Relaxed crystal structures

RbInClF3 (Cmcm), relaxed in r2SCAN:
{"group": "Cmcm", "cell": {"a": 5.085, "b": 12.542, "c": 8.115}, "sites": [["Rb", "4c", 0, 0.278, 0.25], ["In", "4a", 0, 0, 0], ["Cl", "4b", 0, 0.5, 0], ["F", "4c", 0, 0.0473, 0.25], ["F", "8f", 0, 0.1557, 0.559]]}

InBF4 (Pnma), relaxed in r2SCAN:
{"group": "Pnma", "cell": {"a": 9.054, "b": 5.607, "c": 7.28}, "sites": [["In", "4c", 0.1839, 0.25, 0.1698], ["B", "4c", 0.0693, 0.25, 0.6845], ["F", "4c", 0.1858, 0.25, 0.5572], ["F", "4c", -0.0667, 0.25, 0.5961], ["F", "8d", 0.0819, 0.0458, 0.7969]]}

InF (Pbcm), relaxed in r2SCAN:
{"group": "Pbcm", "cell": {"a": 6.092, "b": 5.58, "c": 4.686}, "sites": [["In", "4d", 0.2577, 0.0033, 0.25], ["F", "4d", -0.1085, 0.111, 0.25]]}

In3AlF6 (Pnnm), relaxed in r2SCAN:
{"group": "Pnnm", "cell": {"a": 7.431, "b": 8.486, "c": 5.413}, "sites": [["In", "2a", 0, 0, 0], ["In", "4g", 0.4294, 0.2726, 0], ["Al", "2c", 0, 0.5, 0], ["F", "4g", 0.1191, 0.3125, 0], ["F", "8h", 0.1505, 0.5735, 0.2379]]}

MgInF3 (Pm-3m), relaxed in r2SCAN:
{"group": "Pm-3m", "cell": {"a": 4.073}, "sites": [["In", "1a", 0, 0, 0], ["Mg", "1b", 0.5, 0.5, 0.5], ["F", "3c", 0, 0.5, 0.5]]}

CsInF2 (C2/c), relaxed in r2SCAN:
{"group": "C2/c", "cell": {"a": 8.547, "b": 8.716, "c": 6.467, "beta": 125.35}, "sites": [["In", "4e", 0, 0.1277, 0.25], ["Cs", "4e", 0, 0.6329, 0.25], ["F", "8f", 0.1716, -0.0519, 0.2309]]}

RbInClF (Cc), relaxed in r2SCAN:
{"group": "Cc", "cell": {"a": 7.898, "b": 11.073, "c": 6.367, "beta": 120.85}, "sites": [["In", "4a", 0, 0.1027, 0.25], ["Rb", "4a", -0.0555, 0.6285, 0.0723], ["F", "4a", 0.1863, -0.0039, 0.1452], ["Cl", "4a", -0.2283, -0.1022, 0.1482]]}

In2(BF4)F (C2/m), relaxed in r2SCAN:
{"group": "C2/m", "cell": {"a": 14.676, "b": 6.175, "c": 7.351, "beta": 127.71}, "sites": [["In", "4i", 0.1653, 0, 0.2013], ["In", "4i", 0.512, 0, 0.2735], ["B", "4i", 0.1673, 0, 0.7242], ["F", "4i", 0.1018, 0, 0.4839], ["F", "4i", 0.2852, 0, 0.8225], ["F", "8j", 0.1418, 0.1844, 0.7966], ["F", "4g", 0, 0.2333, 0]]}

In2(BF4)F (P-1), relaxed in r2SCAN:
{"group": "P-1", "cell": {"a": 6.237, "b": 7.103, "c": 7.606, "alpha": 114.28, "beta": 95.46, "gamma": 112.64}, "sites": [["In", "2i", 0.0296, 0.4938, 0.2597], ["In", "2i", 0.364, 0.1775, 0.9125], ["B", "2i", 0.3243, 0.1496, 0.4099], ["F", "2i", 0.1805, 0.9117, 0.2664], ["F", "2i", 0.25, 0.202, 0.5845], ["F", "2i", 0.2882, 0.5018, 0.0566], ["F", "2i", 0.3, 0.2848, 0.3256], ["F", "2i", 0.4309, 0.8036, 0.5401]]}

BeIn2F4 (Pnma), relaxed in r2SCAN:
{"group": "Pnma", "cell": {"a": 8.219, "b": 5.412, "c": 11.148}, "sites": [["In", "4c", 0.6774, 0.25, 0.4559], ["In", "4c", -0.0298, 0.25, 0.7389], ["Be", "4c", 0.1183, 0.25, 0.435], ["F", "4c", -0.0583, 0.25, 0.3886], ["F", "4c", 0.1361, 0.25, 0.5727], ["F", "8d", 0.2017, 0.0087, 0.3879]]}

BeIn2F4 (P21/c), no spin, relaxed in r2SCAN:
{"group": "P2_1/c", "cell": {"a": 5.409, "b": 11.119, "c": 8.198, "beta": 91.22}, "sites": [["Be", "4e", 0.2477, 0.0663, 0.3812], ["In", "4e", 0.2304, 0.0461, 0.8214], ["In", "4e", 0.2743, 0.7389, 0.0305], ["F", "4e", 0.0064, 0.1203, 0.3024], ["F", "4e", 0.2163, 0.5715, 0.8674], ["F", "4e", 0.2797, 0.114, 0.5572], ["F", "4e", 0.4869, 0.1044, 0.2908]]}

BeIn2F4 (P21/m), relaxed in r2SCAN:
{"group": "P2_1/m", "cell": {"a": 6.884, "b": 5.423, "c": 7.514, "beta": 117.15}, "sites": [["In", "2e", 0.1826, 0.25, -0.2523], ["In", "2e", 0.3892, 0.25, 0.3313], ["Be", "2e", -0.1748, 0.25, -0.0188], ["F", "2e", -0.1136, 0.25, -0.1913], ["F", "2e", 0.0184, 0.25, 0.1931], ["F", "4f", -0.3109, 0.0103, -0.0391]]}

BeInGaF4 (Pnma), relaxed in r2SCAN:
{"group": "Pnma", "cell": {"a": 9.011, "b": 5.382, "c": 9.524}, "sites": [["Ga", "4c", 0.7374, 0.25, 0.4377], ["In", "4c", -0.0529, 0.25, 0.789], ["Be", "4c", 0.1176, 0.25, 0.446], ["F", "4c", -0.0422, 0.25, 0.3859], ["F", "4c", 0.1246, 0.25, 0.6071], ["F", "8d", 0.1947, 0.0057, 0.3932]]}

In4SiF8 (P-1), relaxed in r2SCAN:
{"group": "P-1", "cell": {"a": 5.437, "b": 6.534, "c": 7.226, "alpha": 109.96, "beta": 102.57, "gamma": 104.98}, "sites": [["In", "2i", 0.2719, 0.7825, 0.5814], ["In", "2i", 0.4875, 0.3374, 0.7915], ["Si", "1a", 0, 0, 0], ["F", "2i", 0.0088, 0.1127, 0.8222], ["F", "2i", 0.1476, 0.8148, 0.8837], ["F", "2i", 0.1916, 0.4223, 0.5778], ["F", "2i", 0.3105, 0.2039, 0.1585]]}

In2(BF4)F (P-1), relaxed in r2SCAN:
{"group": "P-1", "cell": {"a": 6.128, "b": 7.143, "c": 7.246, "alpha": 87.64, "beta": 105.69, "gamma": 70.03}, "sites": [["In", "2i", 0.0226, 0.2461, -0.0727], ["In", "2i", 0.5947, -0.1793, 0.3626], ["B", "2i", 0.6545, 0.3201, 0.2728], ["F", "2i", 0.2288, -0.0619, 0.132], ["F", "2i", 0.5073, 0.525, 0.2063], ["F", "2i", 0.7108, 0.2843, 0.4749], ["F", "2i", 0.8702, 0.2759, 0.2229], ["F", "2i", 0.5273, 0.2004, 0.1879]]}
